Relaxed crystal structures

Rb2ReBr6 (Fm-3m), relaxed in r2SCAN+rVV10:
{"group": "Fm-3m", "cell": {"a": 10.423}, "sites": [["Rb", "8c", 0.25, 0.25, 0.25], ["Re", "4a", 0, 0, 0], ["Br", "24e", 0.2416, 0, 0]]}

Rb2MnBr6 (Fm-3m), relaxed in r2SCAN+rVV10:
{"group": "Fm-3m", "cell": {"a": 10.283}, "sites": [["Rb", "8c", 0.25, 0.25, 0.25], ["Mn", "4a", 0, 0, 0], ["Br", "24e", 0.2385, 0, 0]]}

RbFeBr4 (I41/a), relaxed in r2SCAN+rVV10:
{"group": "I4_1/a", "origin": 2, "cell": {"a": 7.069, "c": 16.745}, "sites": [["Rb", "4b", 0, 0.25, 0.625], ["Fe", "4a", 0, 0.25, 0.125], ["Br", "16f", 0.1284, 0.0081, 0.2041]]}

Rb2ReBr6 (P-3m1), relaxed in r2SCAN+rVV10:
{"group": "P-3m1", "cell": {"a": 7.283, "c": 6.154}, "sites": [["Rb", "2d", "1/3", "2/3", 0.7619], ["Re", "1a", 0, 0, 0], ["Br", "6i", 0.1638, 0.8362, 0.2335]]}

Rb2FeBr5 (I4mm), relaxed in r2SCAN+rVV10:
{"group": "I4mm", "cell": {"a": 7.696, "c": 9.395}, "sites": [["Rb", "4b", 0, 0.5, 0.26], ["Fe", "2a", 0, 0, 0.0605], ["Br", "2a", 0, 0, 0.3074], ["Br", "8c", 0.2255, 0.2255, 0.0066]]}

Rb2FeBr5 (P4/mmm), relaxed in r2SCAN+rVV10:
{"group": "P4/mmm", "cell": {"a": 7.354, "c": 5.075}, "sites": [["Rb", "2e", 0, 0.5, 0.5], ["Fe", "1a", 0, 0, 0], ["Br", "1b", 0, 0, 0.5], ["Br", "4j", 0.2431, 0.2431, 0]]}

RbFe2Br7 (C2), relaxed in r2SCAN+rVV10:
{"group": "C2", "cell": {"a": 12.1, "b": 5.615, "c": 10.444, "beta": 115.39}, "sites": [["Rb", "2b", 0, 0.02, 0.5], ["Fe", "4c", 0.1222, 0.3068, 0.1968], ["Br", "2a", 0, 0.0481, 0], ["Br", "4c", 0.2367, 0.0505, 0.3807], ["Br", "4c", 0.2485, 0.5424, 0.1377], ["Br", "4c", -0.0111, 0.5218, 0.2599]]}

RbReBr5 (C2/m), relaxed in r2SCAN+rVV10:
{"group": "C2/m", "cell": {"a": 11.843, "b": 5.254, "c": 7.271, "beta": 109.99}, "sites": [["Rb", "2d", 0, 0.5, 0.5], ["Re", "2a", 0, 0, 0], ["Br", "2b", 0, 0.5, 0], ["Br", "4i", 0.1513, 0, 0.8352], ["Br", "4i", 0.162, 0, 0.3263]]}

RbMoBr4 (C2/c), relaxed in r2SCAN:
{"group": "C2/c", "cell": {"a": 6.534, "b": 18.251, "c": 6.553, "beta": 97.45}, "sites": [["Rb", "4c", 0.25, 0.25, 0], ["Mo", "4e", 0, 0.0514, 0.25], ["Br", "8f", 0.2343, 0.0486, 0.9566], ["Br", "8f", 0.2264, 0.1529, 0.4434]]}

Rb2MnBr4 (I4/mmm), relaxed in r2SCAN+rVV10:
{"group": "I4/mmm", "cell": {"a": 5.286, "c": 16.853}, "sites": [["Rb", "4e", 0, 0, 0.3594], ["Mn", "2a", 0, 0, 0], ["Br", "4c", 0, 0.5, 0], ["Br", "4e", 0, 0, 0.1591]]}
